Relaxed structures from a DFT study of these cases:
- bis(ethylcyclopentadienyl)ruthenium adsorbed on a full inhibitor layer of bis(dimethylamino)dimethylsilane (bound by SiMe2(NMe2)2 + H* → SiC4H12N* + C2H7N; 1.7 per nm²) on amorphous HfO2 with 6.7 OH per nm²
- the reaction O-H* + Ru(EtCp)2 → O-Ru(EtCp)* + EtCpH (Ru(EtCp)2 = bis(ethylcyclopentadienyl)ruthenium) at a full inhibitor layer of bis(dimethylamino)dimethylsilane (bound by SiMe2(NMe2)2 + H* → SiC4H12N* + C2H7N; 1.7 per nm²) on amorphous HfO2 with 6.7 OH per nm²
- the reaction O-[C4H12NSi]* + Ru(EtCp)2 → O-Ru(EtCp)* + [C4H12NSi]EtCp (Ru(EtCp)2 = bis(ethylcyclopentadienyl)ruthenium) at a full inhibitor layer of bis(dimethylamino)dimethylsilane (bound by SiMe2(NMe2)2 + H* → SiC4H12N* + C2H7N; 1.7 per nm²) on amorphous HfO2 with 6.7 OH per nm²
- bis(ethylcyclopentadienyl)ruthenium adsorbed on a full inhibitor layer of bis(dimethylamino)dimethylsilane (bound by SiMe2(NMe2)2 + H* → SiC4H12N* + C2H7N; 1.7 per nm²), less one molecule per cell, on amorphous HfO2 with 6.7 OH per nm²
- the reaction O-[C4H12NSi]* + Ru(EtCp)2 → O-Ru(EtCp)* + [C4H12NSi]EtCp (Ru(EtCp)2 = bis(ethylcyclopentadienyl)ruthenium) at a full inhibitor layer of bis(dimethylamino)dimethylsilane (bound by SiMe2(NMe2)2 + H* → SiC4H12N* + C2H7N; 1.7 per nm²), less one molecule per cell, on amorphous HfO2 with 6.7 OH per nm²
- the reaction O-H* + Ru(EtCp)2 → O-Ru(EtCp)* + EtCpH (Ru(EtCp)2 = bis(ethylcyclopentadienyl)ruthenium) at a full inhibitor layer of bis(dimethylamino)dimethylsilane (bound by SiMe2(NMe2)2 + H* → SiC4H12N* + C2H7N; 1.7 per nm²), less one molecule per cell, on amorphous HfO2 with 6.7 OH per nm²

They can include metastable forms and reference structures, such as a clean host or a free molecule. Learned potentials proposed many of the starting structures, and made any amorphous part.

A slab (C22H54Hf28N2O63RuSi2), relaxed in r2SCAN+rVV10 with the first 49 atoms held:
172
Lattice="11.0452 0 0 -0.3012 10.8186 0 0 0 32.5" pbc="T T F"
H 3.936 6.808 6
O 4.147 7.473 6.655
H 0.503 1.544 7.021
H 2.618 3.776 7.005
O 1.034 0.885 7.479
O 1.971 3.436 7.627
H 6.892 8.544 7.691
O 1.544 9.102 7.869
O 9.528 8.735 8.066
Hf 3.057 7.979 8.209
H 4.377 10.627 8.22
O 2.018 6.307 8.3
O 4.565 9.685 8.312
O 6.901 8.257 8.61
Hf -0.088 9.996 8.559
O 10.165 4.413 8.75
Hf 2.333 1.742 8.914
O 4.261 1.958 8.916
Hf 1.026 4.792 8.981
H 6.879 6.044 8.958
O 9.872 0.572 9.287
O 6.962 5.309 9.578
O 7.571 2.533 9.751
Hf 8.725 8.243 9.782
O 1.72 0.124 9.932
Hf 5.617 9.168 10.042
O 1.548 3.061 10.13
Hf 8.717 4.309 10.109
O 3.958 7.954 10.117
Hf 5.618 2.347 10.356
O 9.403 6.454 10.389
O 10.53 9.066 10.431
O 5.564 0.263 10.567
Hf 8.797 1.012 10.78
O 7.66 9.826 10.836
O 0.983 5.385 10.872
O 5.046 4.194 10.951
O 6.887 7.56 10.973
O 9.74 2.813 11.216
Hf 6.206 5.764 11.69
O 1.466 8.172 11.661
Hf 0.733 10.249 11.7
Hf -0.152 6.857 11.828
Hf 0.517 3.438 11.92
O 7.726 4.499 11.956
O 4.279 2.079 12.061
O 6.846 1.814 12.203
Hf 3.387 7.977 12.179
O 5.192 9.052 12.168
O 9.977 0.179 12.249
O 1.01 1.508 12.372
O 4.147 6.129 12.374
Hf 5.172 0.314 12.642
O 10.296 5.042 12.603
O 2.78 10.177 12.562
Hf 4.028 3.935 12.775
O 9.398 8.104 12.763
Hf 7.367 8.704 12.752
O 2.063 4.113 13.231
O 6.732 6.9 13.464
O 6.663 10.472 13.505
Hf 7.432 3.174 13.615
O 5.78 4.36 13.558
O 0.433 9.912 13.735
O 0.4 6.895 13.926
Hf 10.722 1.052 13.987
O -0.08 3.135 14.219
O 8.803 1.729 14.272
O 3.001 8.127 14.282
O 4.387 0.232 14.511
Hf 10.302 5.167 14.577
O 3.844 2.98 14.736
Hf 10.097 8.599 14.716
Hf 2.261 10.115 14.724
O 8.342 4.686 14.795
O 7.938 8.785 14.803
O 6.454 1.953 15.032
O 1.513 1.201 15.09
Hf 1.856 3.213 15.115
Hf 7.838 0.166 15.169
H 5.671 4.849 15.194
Hf 7.391 6.628 15.358
O 9.578 10.539 15.396
Hf 1.914 6.946 15.515
O 9.467 6.833 15.57
O 0.941 5.015 15.749
O 0.935 8.639 15.908
Hf 4.745 1.601 16.004
O 5.901 5.329 16.021
O 6.41 0.08 16.692
H 8.497 3.472 16.712
O 3.266 6.119 16.657
O 3.032 10.806 16.696
O 6.782 7.737 16.913
O 2.86 3.119 17
H 5.962 10.012 17.055
H 8.522 1.802 17.296
H 0.51 0.629 17.602
C 8.681 2.849 17.587
O 5.32 2.85 17.566
H 6.395 7.208 17.625
H 4.659 8.631 17.561
Hf 4.401 4.809 17.708
H 9.553 5.446 17.732
H 0.011 9.735 17.84
H 6.265 2.93 17.915
H 9.737 2.936 17.885
H 2.468 2.956 17.866
H 8.526 6.852 18.004
Si 2.374 10.376 18.143
C 0.526 10.612 18.231
H 0.978 4.927 18.417
N 2.746 8.706 18.407
C 8.911 5.941 18.461
C 4.168 8.425 18.512
N 7.755 3.181 18.662
O 6.087 5.411 18.719
H 4.319 7.364 18.722
H 0.846 2.266 18.887
H 0.877 7.959 18.987
H 7.558 1.165 19.207
Si 7.546 4.88 19.169
H 4.619 0.567 19.317
O 3.428 4.724 19.335
H 9.558 6.252 19.282
H 2.26 6.888 19.31
C 1.921 7.929 19.315
H 4.682 8.982 19.312
H 0.187 10.792 19.254
C 0.697 4.462 19.353
C 3.533 0.58 19.454
H 3.224 1.628 19.471
C 0.704 3.059 19.604
C 7.736 2.136 19.682
H 8.681 2.078 20.241
H 3.321 0.163 20.446
H 6.931 2.311 20.395
H 1.953 8.277 20.365
C 0.363 5.154 20.544
H 0.264 6.22 20.667
H 4.695 2.428 20.95
Ru 2.232 4.075 20.907
H 5.113 5.042 20.917
H 4.233 7.358 20.899
C 0.384 2.863 20.986
C 7.814 4.915 21.019
H 10.405 1.025 21.137
H 8.88 4.768 21.198
H 7.539 5.895 21.419
H 1.06 0.909 21.49
C 4.207 3.177 21.556
C 0.167 4.162 21.556
H 7.277 4.16 21.586
C 0.179 1.537 21.654
C 4.752 4.558 21.822
C 4.347 7.52 21.969
H 5.383 7.29 22.226
H 4.175 8.577 22.18
C 3.49 5.186 22.36
C 3.173 2.897 22.465
H 10.92 4.36 22.575
H 5.561 4.555 22.573
H 2.355 6.977 22.6
H 2.76 1.926 22.698
C 3.384 6.634 22.745
C 2.728 4.158 22.983
C 10.893 1.628 23.137
H 9.965 2.18 23.297
H 10.765 0.632 23.564
H 0.637 2.133 23.698
H 1.948 4.301 23.717
H 3.587 6.732 23.821

A slab (C15H44Hf28N2O63RuSi2), relaxed in r2SCAN+rVV10 with the first 49 atoms held:
155
Lattice="11.0452 0 0 -0.3012 10.8186 0 0 0 32.5" pbc="T T F"
H 3.936 6.808 6
O 4.147 7.473 6.655
H 0.503 1.544 7.021
H 2.618 3.776 7.005
O 1.034 0.885 7.479
O 1.971 3.436 7.627
H 6.892 8.544 7.691
O 1.544 9.102 7.869
O 9.528 8.735 8.066
Hf 3.057 7.979 8.209
H 4.377 10.627 8.22
O 2.018 6.307 8.3
O 4.565 9.685 8.312
O 6.901 8.257 8.61
Hf -0.088 9.996 8.559
O 10.165 4.413 8.75
Hf 2.333 1.742 8.914
O 4.261 1.958 8.916
Hf 1.026 4.792 8.981
H 6.879 6.044 8.958
O 9.872 0.572 9.287
O 6.962 5.309 9.578
O 7.571 2.533 9.751
Hf 8.725 8.243 9.782
O 1.72 0.124 9.932
Hf 5.617 9.168 10.042
O 1.548 3.061 10.13
Hf 8.717 4.309 10.109
O 3.958 7.954 10.117
Hf 5.618 2.347 10.356
O 9.403 6.454 10.389
O 10.53 9.066 10.431
O 5.564 0.263 10.567
Hf 8.797 1.012 10.78
O 7.66 9.826 10.836
O 0.983 5.385 10.872
O 5.046 4.194 10.951
O 6.887 7.56 10.973
O 9.74 2.813 11.216
Hf 6.206 5.764 11.69
O 1.466 8.172 11.661
Hf 0.733 10.249 11.7
Hf -0.152 6.857 11.828
Hf 0.517 3.438 11.92
O 7.726 4.499 11.956
O 4.279 2.079 12.061
O 6.846 1.814 12.203
Hf 3.387 7.977 12.179
O 5.192 9.052 12.168
O 9.977 0.182 12.249
O 1.008 1.511 12.37
O 4.153 6.125 12.38
Hf 5.173 0.308 12.636
O 10.3 5.044 12.609
O 2.778 10.186 12.552
Hf 4.03 3.928 12.778
O 9.391 8.107 12.769
Hf 7.366 8.695 12.751
O 2.072 4.102 13.228
O 6.736 6.895 13.469
O 6.672 10.464 13.5
Hf 7.454 3.171 13.613
O 5.787 4.339 13.556
O 0.431 9.912 13.735
O 0.371 6.919 13.922
Hf 10.731 1.052 13.986
O -0.083 3.138 14.223
O 8.816 1.728 14.271
O 2.975 8.14 14.257
O 4.394 0.215 14.502
Hf 10.295 5.168 14.585
Hf 10.093 8.602 14.725
Hf 2.254 10.131 14.743
O 3.853 2.986 14.791
O 8.338 4.69 14.807
O 7.936 8.774 14.817
O 6.486 1.926 15.025
O 1.521 1.198 15.083
Hf 1.852 3.217 15.123
H 5.699 4.872 15.073
Hf 7.847 0.16 15.162
Hf 7.405 6.656 15.382
O 9.582 10.538 15.398
Hf 1.878 6.974 15.482
O 9.48 6.833 15.621
O 0.95 5.045 15.713
O 5.881 5.333 15.932
O 0.945 8.678 15.916
Hf 4.789 1.554 15.998
O 3.308 6.225 16.566
O 3.368 0.021 16.716
O 6.415 0.042 16.682
O 2.74 3.27 17.024
H 8.345 3.756 17.015
O 6.784 7.7 16.958
H 5.95 9.96 17.007
H 8.473 2.05 17.446
O 5.281 2.877 17.505
Hf 4.392 4.834 17.48
H 0.063 10.692 17.507
H 6.379 7.171 17.663
C 8.53 3.071 17.845
H 2.248 3.331 17.858
H 6.168 2.958 18.009
H 8.975 6.02 18.123
H 0.929 1.382 18.227
H 9.558 3.219 18.21
Si 2.443 10.542 18.231
C 0.969 0.291 18.314
H 0.495 8.434 18.516
O 5.934 5.491 18.597
H 1.558 7.013 18.565
N 2.547 8.87 18.63
H 4.647 8.903 18.793
N 7.519 3.238 18.887
H 3.913 7.304 18.909
C 1.409 8.032 18.951
O 3.309 4.815 19.169
C 8.695 5.942 19.177
C 3.786 8.353 19.18
H 0.505 0.016 19.266
H 4.873 0.514 19.275
H 7.438 1.183 19.304
C 3.805 0.679 19.443
H 3.63 1.758 19.402
Si 7.175 4.897 19.452
H 8.517 6.964 19.524
H 9.564 5.55 19.712
C 7.546 2.131 19.843
H 1.266 7.927 20.04
H 10.493 3.351 20.276
H 3.811 8.407 20.281
H 8.481 2.087 20.418
H 3.584 0.336 20.459
H 6.716 2.216 20.543
Ru 2.115 4.392 20.517
H 1.462 1.651 20.865
C 0.228 3.519 21.003
C 1.3 2.622 21.308
C 6.709 4.807 21.25
H 5.773 4.258 21.376
H 6.535 5.822 21.616
C 0.399 4.696 21.79
H 10.828 5.581 21.751
H 7.476 4.347 21.877
H 3.909 2.079 22.16
C 2.149 3.249 22.285
C 1.571 4.528 22.58
C 3.367 2.659 22.911
H 4.031 3.468 23.228
H 1.999 5.267 23.241
H 2.375 0.941 23.798
C 3.017 1.769 24.106
H 3.918 1.35 24.557
H 2.484 2.335 24.872

A slab (C18H43Hf28NO63RuSi), relaxed in r2SCAN+rVV10 with the first 49 atoms held:
155
Lattice="11.0452 0 0 -0.3012 10.8186 0 0 0 30" pbc="T T F"
H 3.936 6.808 6
O 4.147 7.473 6.655
H 0.503 1.544 7.021
H 2.618 3.776 7.005
O 1.034 0.885 7.479
O 1.971 3.436 7.627
H 6.892 8.544 7.691
O 1.544 9.102 7.87
O 9.528 8.735 8.066
Hf 3.057 7.979 8.209
H 4.377 10.627 8.22
O 2.018 6.307 8.3
O 4.565 9.685 8.312
O 6.901 8.257 8.61
Hf -0.088 9.996 8.559
O 10.165 4.413 8.75
Hf 2.333 1.742 8.914
O 4.261 1.958 8.916
Hf 1.026 4.792 8.981
H 6.879 6.044 8.958
O 9.872 0.572 9.287
O 6.962 5.309 9.578
O 7.571 2.533 9.751
Hf 8.725 8.243 9.782
O 1.72 0.124 9.932
Hf 5.617 9.168 10.042
O 1.548 3.061 10.13
Hf 8.717 4.309 10.109
O 3.958 7.954 10.117
Hf 5.618 2.347 10.356
O 9.403 6.454 10.389
O 10.53 9.066 10.431
O 5.564 0.263 10.567
Hf 8.797 1.012 10.78
O 7.66 9.826 10.836
O 0.983 5.385 10.872
O 5.046 4.194 10.951
O 6.887 7.56 10.973
O 9.74 2.813 11.216
Hf 6.206 5.764 11.69
O 1.466 8.172 11.661
Hf 0.733 10.249 11.7
Hf -0.152 6.857 11.828
Hf 0.517 3.438 11.92
O 7.726 4.499 11.956
O 4.279 2.079 12.061
O 6.846 1.814 12.203
Hf 3.387 7.977 12.179
O 5.192 9.052 12.168
O 9.96 0.16 12.261
O 0.983 1.477 12.34
O 4.175 6.114 12.332
O 2.797 10.178 12.547
Hf 5.147 0.299 12.636
O 10.296 5.038 12.595
Hf 7.383 8.7 12.743
Hf 4.029 4.002 12.779
O 9.408 8.091 12.793
O 2.086 3.877 13.15
O 6.738 6.887 13.466
O 6.688 10.459 13.491
Hf 7.483 3.124 13.61
O 5.783 4.251 13.609
O 0.46 9.901 13.733
O 0.394 6.869 13.916
Hf 10.791 1.059 13.988
O -0.072 3.153 14.223
O 3.026 8.115 14.242
O 8.865 1.725 14.259
O 4.428 0.162 14.528
Hf 10.227 5.152 14.579
Hf 10.163 8.592 14.749
O 8.284 4.699 14.812
O 7.943 8.761 14.835
Hf 2.258 10.094 14.77
H 5.802 4.886 14.909
O 3.218 5.189 14.987
Hf 7.914 0.133 15.14
O 1.567 1.223 15.078
O 6.577 1.87 15.103
Hf 1.864 3.32 15.145
O 3.897 2.85 15.253
Hf 7.425 6.703 15.371
Hf 1.951 6.784 15.352
O 9.631 10.513 15.383
O 9.465 6.839 15.628
O 0.753 5.046 15.81
O 5.882 5.326 15.833
O 1 8.605 15.866
Hf 4.934 1.339 16.102
O 3.137 10.692 16.71
O 6.258 10.7 16.717
Hf 4.202 4.644 16.785
O 6.645 7.66 16.958
H 6.166 9.764 16.984
O 2.973 6.419 17.145
O 2.346 3.595 17.225
H 6.045 7.151 17.522
O 5.014 2.792 17.59
H 1.683 4.188 17.599
H 2.66 10.671 17.552
H 7.557 4.308 17.748
H 10.574 1.419 17.866
H 1.811 8.748 17.896
H 3.088 6.901 17.972
H 10.616 10.528 18.086
H 9.258 0.298 18.232
H 8.008 2.658 18.169
H 0.273 6.343 18.323
H 1.892 1.617 18.444
H 5.596 2.965 18.396
C 10.302 0.535 18.451
O 5.005 5.437 18.472
C 7.805 3.652 18.586
H 4.358 9.157 18.788
C 2.169 8.653 18.913
H 8.727 4.014 19.062
H 9.879 6.021 19.287
C -0.134 6.37 19.337
H 7.657 6.713 19.303
H 10.415 8.463 19.255
C 3.509 8.862 19.389
C 1.96 1.384 19.495
N 6.683 3.582 19.525
Si 5.828 5.109 19.824
C 10.499 0.769 19.943
H 4.112 1.807 19.921
C -0.066 7.79 19.908
H 0.439 5.672 19.954
C 1.349 8.255 20.017
H 7.196 1.669 20.227
H 9.925 1.653 20.249
C 7.044 6.479 20.177
C 0.884 0.965 20.342
C 3.143 1.508 20.289
H 6.51 7.395 20.443
Ru 2.153 10.261 20.361
H 9.784 10.749 20.512
C 6.972 2.667 20.622
C 3.511 8.614 20.796
H 10.501 7.826 20.891
H 7.709 6.227 21.008
H 4.007 4.017 21.12
H 7.839 2.988 21.219
C 2.184 8.241 21.18
H 6.112 2.584 21.286
C 4.677 4.868 21.265
H 4.055 5.764 21.349
H 4.362 8.696 21.454
C 2.807 1.17 21.636
C 1.417 0.834 21.666
H 5.201 4.737 22.215
H 1.861 7.988 22.179
H 0.857 0.531 22.539
H 3.481 1.163 22.479

A slab (C18H43Hf28NO63RuSi), relaxed in r2SCAN+rVV10 with the first 49 atoms held:
155
Lattice="11.0452 0 0 -0.3012 10.8186 0 0 0 30" pbc="T T F"
H 3.936 6.808 6
O 4.147 7.473 6.655
H 0.503 1.544 7.021
H 2.618 3.776 7.005
O 1.034 0.885 7.479
O 1.971 3.436 7.627
H 6.892 8.544 7.691
O 1.544 9.102 7.87
O 9.528 8.735 8.066
Hf 3.057 7.979 8.209
H 4.377 10.627 8.22
O 2.018 6.307 8.3
O 4.565 9.685 8.312
O 6.901 8.257 8.61
Hf -0.088 9.996 8.559
O 10.165 4.413 8.75
Hf 2.333 1.742 8.914
O 4.261 1.958 8.916
Hf 1.026 4.792 8.981
H 6.879 6.044 8.958
O 9.872 0.572 9.287
O 6.962 5.309 9.578
O 7.571 2.533 9.751
Hf 8.725 8.243 9.782
O 1.72 0.124 9.932
Hf 5.617 9.168 10.042
O 1.548 3.061 10.13
Hf 8.717 4.309 10.109
O 3.958 7.954 10.117
Hf 5.618 2.347 10.356
O 9.403 6.454 10.389
O 10.53 9.066 10.431
O 5.564 0.263 10.567
Hf 8.797 1.012 10.78
O 7.66 9.826 10.836
O 0.983 5.385 10.872
O 5.046 4.194 10.951
O 6.887 7.56 10.973
O 9.74 2.813 11.216
Hf 6.206 5.764 11.69
O 1.466 8.172 11.661
Hf 0.733 10.249 11.7
Hf -0.152 6.857 11.828
Hf 0.517 3.438 11.92
O 7.726 4.499 11.956
O 4.279 2.079 12.061
O 6.846 1.814 12.203
Hf 3.387 7.977 12.179
O 5.192 9.052 12.168
O 9.959 0.161 12.262
O 0.983 1.477 12.34
O 4.175 6.114 12.331
O 2.798 10.176 12.546
Hf 5.146 0.299 12.635
O 10.295 5.038 12.594
Hf 7.383 8.7 12.742
Hf 4.029 4.001 12.778
O 9.408 8.091 12.793
O 2.086 3.881 13.15
O 6.738 6.888 13.465
O 6.687 10.459 13.491
Hf 7.484 3.124 13.609
O 5.784 4.252 13.606
O 0.458 9.903 13.733
O 0.393 6.869 13.916
Hf 10.791 1.059 13.989
O -0.072 3.152 14.219
O 3.023 8.114 14.243
O 8.865 1.725 14.26
O 4.426 0.164 14.527
Hf 10.226 5.152 14.578
Hf 10.162 8.593 14.749
O 8.284 4.699 14.812
O 7.943 8.762 14.835
Hf 2.258 10.09 14.771
H 5.799 4.888 14.9
O 3.217 5.195 14.99
Hf 7.914 0.133 15.14
O 1.568 1.224 15.079
O 6.576 1.872 15.103
Hf 1.864 3.318 15.141
O 3.897 2.852 15.248
Hf 7.426 6.703 15.37
Hf 1.946 6.784 15.359
O 9.63 10.514 15.39
O 9.465 6.839 15.625
O 0.751 5.043 15.81
O 5.879 5.328 15.825
O 0.998 8.608 15.865
Hf 4.933 1.339 16.1
O 3.144 10.676 16.71
O 6.261 10.709 16.721
Hf 4.203 4.651 16.785
O 6.648 7.653 16.96
H 6.165 9.779 16.999
O 2.346 3.6 17.22
O 2.96 6.416 17.156
H 6.056 7.134 17.524
O 5.013 2.797 17.586
H 1.679 4.201 17.574
H 7.508 4.321 17.615
H 2.678 10.636 17.558
H -0.022 1.639 17.792
H 3.06 6.897 17.986
H 1.594 8.739 17.983
H 8.091 2.724 18.072
H -0.225 10.734 18.124
H 9.557 0.729 18.168
C 10.615 0.838 18.415
H 5.623 2.963 18.372
H 2.303 1.711 18.495
C 7.838 3.716 18.463
O 5.031 5.449 18.459
H 4.213 8.916 18.696
H 8.752 4.158 18.885
C 1.999 8.635 18.982
H 7.762 6.673 19.305
C 3.384 8.716 19.36
H 10.326 8.736 19.408
C 2.322 1.441 19.54
N 6.763 3.604 19.453
Si 5.884 5.11 19.79
C 10.795 1.132 19.9
H 10.596 7.071 19.864
H 4.494 1.603 20.036
H 10.342 2.105 20.133
H 7.41 1.739 20.176
C 7.105 6.472 20.155
C 10.792 8.107 20.172
C 1.225 8.344 20.15
C 1.178 1.147 20.35
C 3.485 1.415 20.368
H 6.588 7.408 20.386
Ru 2.253 10.262 20.397
H 10.245 0.396 20.495
C 7.158 2.736 20.555
C 3.462 8.487 20.768
H 7.728 6.214 21.016
H 8.039 3.116 21.093
H 4.12 3.948 21.096
C 4.76 4.822 21.244
H 6.341 2.632 21.27
H 4.106 5.693 21.343
C 2.137 8.26 21.252
H 4.363 8.486 21.363
H 9.062 8.285 21.46
C 10.147 8.362 21.529
C 1.651 0.943 21.687
C 3.071 1.111 21.7
H 10.404 9.358 21.895
H 5.297 4.7 22.187
H 10.485 7.637 22.273
H 1.87 8.06 22.279
H 1.034 0.71 22.542
H 3.713 1.021 22.563

A slab (C18H43Hf28NO63RuSi), relaxed in r2SCAN+rVV10 with the first 49 atoms held:
155
Lattice="11.0452 0 0 -0.3012 10.8186 0 0 0 30" pbc="T T F"
H 3.936 6.808 6
O 4.147 7.473 6.655
H 0.503 1.544 7.021
H 2.618 3.776 7.005
O 1.034 0.885 7.479
O 1.971 3.436 7.627
H 6.892 8.544 7.691
O 1.544 9.102 7.87
O 9.528 8.735 8.066
Hf 3.057 7.979 8.209
H 4.377 10.627 8.22
O 2.018 6.307 8.3
O 4.565 9.685 8.312
O 6.901 8.257 8.61
Hf -0.088 9.996 8.559
O 10.165 4.413 8.75
Hf 2.333 1.742 8.914
O 4.261 1.958 8.916
Hf 1.026 4.792 8.981
H 6.879 6.044 8.958
O 9.872 0.572 9.287
O 6.962 5.309 9.578
O 7.571 2.533 9.751
Hf 8.725 8.243 9.782
O 1.72 0.124 9.932
Hf 5.617 9.168 10.042
O 1.548 3.061 10.13
Hf 8.717 4.309 10.109
O 3.958 7.954 10.117
Hf 5.618 2.347 10.356
O 9.403 6.454 10.389
O 10.53 9.066 10.431
O 5.564 0.263 10.567
Hf 8.797 1.012 10.78
O 7.66 9.826 10.836
O 0.983 5.385 10.872
O 5.046 4.194 10.951
O 6.887 7.56 10.973
O 9.74 2.813 11.216
Hf 6.206 5.764 11.69
O 1.466 8.172 11.661
Hf 0.733 10.249 11.7
Hf -0.152 6.857 11.828
Hf 0.517 3.438 11.92
O 7.726 4.499 11.956
O 4.279 2.079 12.061
O 6.846 1.814 12.203
Hf 3.387 7.977 12.179
O 5.192 9.052 12.168
O 9.961 0.161 12.26
O 0.985 1.478 12.342
O 4.175 6.114 12.332
O 2.797 10.179 12.545
Hf 5.146 0.299 12.635
O 10.294 5.039 12.594
Hf 7.382 8.699 12.744
Hf 4.03 3.999 12.784
O 9.408 8.092 12.794
O 2.085 3.885 13.149
O 6.74 6.887 13.467
O 6.689 10.459 13.491
Hf 7.484 3.126 13.608
O 5.787 4.257 13.607
O 0.459 9.903 13.733
O 0.394 6.869 13.914
Hf 10.788 1.06 13.986
O -0.073 3.153 14.219
O 3.026 8.118 14.242
O 8.863 1.725 14.262
O 4.428 0.156 14.527
Hf 10.228 5.152 14.578
Hf 10.162 8.593 14.748
O 8.287 4.7 14.813
O 7.941 8.76 14.839
Hf 2.256 10.093 14.769
H 5.808 4.89 14.904
O 3.22 5.198 14.986
Hf 7.909 0.134 15.142
O 1.559 1.225 15.083
O 6.574 1.871 15.1
Hf 1.863 3.319 15.142
O 3.897 2.854 15.221
Hf 1.947 6.786 15.35
Hf 7.431 6.703 15.374
O 9.628 10.513 15.38
O 9.471 6.839 15.628
O 0.755 5.043 15.81
O 5.886 5.33 15.83
O 0.999 8.606 15.863
Hf 4.925 1.348 16.092
O 3.124 10.706 16.708
O 6.237 10.699 16.709
Hf 4.204 4.659 16.776
O 6.668 7.646 16.978
H 6.139 9.765 16.976
O 2.971 6.429 17.143
O 2.364 3.584 17.217
H 6.07 7.134 17.541
H 2.62 10.704 17.537
O 5.016 2.807 17.572
H 1.692 4.151 17.615
H 9.865 1.087 17.907
H 1.796 8.692 17.885
H 7.67 4.308 17.992
H 3.086 6.907 17.972
H 10.168 10.273 18.099
H 1.217 1.382 18.175
H 7.938 2.598 18.326
H 5.569 2.986 18.403
H 0.393 6.185 18.401
H 8.455 10.614 18.392
C 9.77 0.183 18.515
O 4.995 5.452 18.473
C 7.773 3.574 18.796
C 2.11 8.669 18.92
H 4.257 9.327 18.862
C 1.393 1.306 19.238
H 10.359 8.291 19.159
H 9.978 5.83 19.322
H 3.49 2.049 19.403
H 8.662 3.821 19.392
C -0.061 6.246 19.393
H 7.643 6.637 19.409
C 3.402 9.011 19.442
N 6.554 3.54 19.606
C 2.611 1.66 19.896
Si 5.743 5.098 19.861
C -0.106 7.701 19.873
C 10.072 0.471 19.979
C 1.268 8.274 20.009
H 0.523 5.623 20.076
C 0.45 0.869 20.222
H 6.833 1.552 20.223
H 9.416 1.276 20.334
C 6.994 6.421 20.262
Ru 1.889 10.359 20.254
H 6.484 7.355 20.517
H 9.534 10.414 20.592
C 6.638 2.539 20.66
H 10.419 7.764 20.834
C 3.353 8.85 20.86
H 3.787 4.111 21.032
H 7.625 6.142 21.111
H 5.696 2.483 21.206
C 4.51 4.903 21.24
C 2.042 8.395 21.206
C 2.429 1.444 21.296
H 3.95 5.84 21.325
H 7.445 2.748 21.378
C 1.101 0.956 21.495
H 4.165 9.028 21.548
H 3.157 1.632 22.07
H 4.973 4.703 22.209
H 1.693 8.166 22.202
H 0.651 0.713 22.446

A slab (C4H25Hf28NO63Si), relaxed in r2SCAN+rVV10 with the first 49 atoms held:
122
Lattice="11.0452 0 0 -0.3012 10.8186 0 0 0 30" pbc="T T F"
H 3.936 6.808 6
O 4.147 7.473 6.655
H 0.503 1.544 7.021
H 2.618 3.776 7.005
O 1.034 0.885 7.479
O 1.971 3.436 7.627
H 6.892 8.544 7.691
O 1.544 9.102 7.87
O 9.528 8.735 8.066
Hf 3.057 7.979 8.209
H 4.377 10.627 8.22
O 2.018 6.307 8.3
O 4.565 9.685 8.312
O 6.901 8.257 8.61
Hf -0.088 9.996 8.559
O 10.165 4.413 8.75
Hf 2.333 1.742 8.914
O 4.261 1.958 8.916
Hf 1.026 4.792 8.981
H 6.879 6.044 8.958
O 9.872 0.572 9.287
O 6.962 5.309 9.578
O 7.571 2.533 9.751
Hf 8.725 8.243 9.782
O 1.72 0.124 9.932
Hf 5.617 9.168 10.042
O 1.548 3.061 10.13
Hf 8.717 4.309 10.109
O 3.958 7.954 10.117
Hf 5.618 2.347 10.356
O 9.403 6.454 10.389
O 10.53 9.066 10.431
O 5.564 0.263 10.567
Hf 8.797 1.012 10.78
O 7.66 9.826 10.836
O 0.983 5.385 10.872
O 5.046 4.194 10.951
O 6.887 7.56 10.973
O 9.74 2.813 11.216
Hf 6.206 5.764 11.69
O 1.466 8.172 11.661
Hf 0.733 10.249 11.7
Hf -0.152 6.857 11.828
Hf 0.517 3.438 11.92
O 7.726 4.499 11.956
O 4.279 2.079 12.061
O 6.846 1.814 12.203
Hf 3.387 7.977 12.179
O 5.192 9.052 12.168
O 9.956 0.164 12.265
O 0.983 1.478 12.34
O 4.173 6.112 12.333
O 2.795 10.18 12.547
Hf 5.149 0.299 12.636
O 10.297 5.038 12.596
Hf 7.385 8.7 12.741
Hf 4.03 3.998 12.78
O 9.41 8.091 12.795
O 2.084 3.89 13.154
O 6.737 6.889 13.464
O 6.692 10.461 13.486
Hf 7.485 3.128 13.606
O 5.785 4.261 13.603
O 0.454 9.904 13.729
O 0.397 6.869 13.919
Hf 10.791 1.062 13.991
O -0.07 3.154 14.225
O 3.021 8.109 14.243
O 8.864 1.729 14.265
O 4.44 0.136 14.531
Hf 10.23 5.154 14.581
O 8.286 4.703 14.808
Hf 10.164 8.598 14.754
O 7.942 8.766 14.835
Hf 2.256 10.089 14.761
H 5.794 4.898 14.9
O 3.208 5.2 15.016
Hf 7.912 0.135 15.138
O 1.571 1.223 15.07
O 6.569 1.874 15.086
Hf 1.864 3.325 15.148
O 3.896 2.853 15.215
Hf 7.431 6.704 15.368
Hf 1.936 6.8 15.374
O 9.63 10.52 15.395
O 9.469 6.841 15.622
O 0.751 5.046 15.824
O 5.873 5.337 15.824
O 0.999 8.618 15.864
Hf 4.928 1.353 16.083
O 3.114 10.702 16.709
O 6.254 10.728 16.717
Hf 4.204 4.656 16.791
O 6.68 7.637 16.977
H 6.153 9.806 17.016
O 2.367 3.578 17.233
O 2.969 6.444 17.176
H 2.501 10.785 17.445
H 6.085 7.127 17.545
O 5.042 2.811 17.559
H 1.694 4.164 17.599
H 7.552 4.573 17.577
H 8.18 2.948 17.806
H 3.159 6.938 17.976
H 5.719 2.985 18.296
C 7.915 3.873 18.332
O 5.025 5.448 18.481
H 8.824 4.283 18.791
N 6.859 3.614 19.313
H 7.616 6.775 19.461
H 7.644 1.737 19.827
Si 5.893 5.023 19.782
C 7.295 2.651 20.319
C 7.004 6.426 20.296
H 6.417 7.28 20.645
H 8.12 3.032 20.938
H 4.201 3.6 20.896
H 6.466 2.385 20.974
H 7.673 6.13 21.11
C 4.777 4.487 21.173
H 4.064 5.287 21.387
H 5.317 4.272 22.097
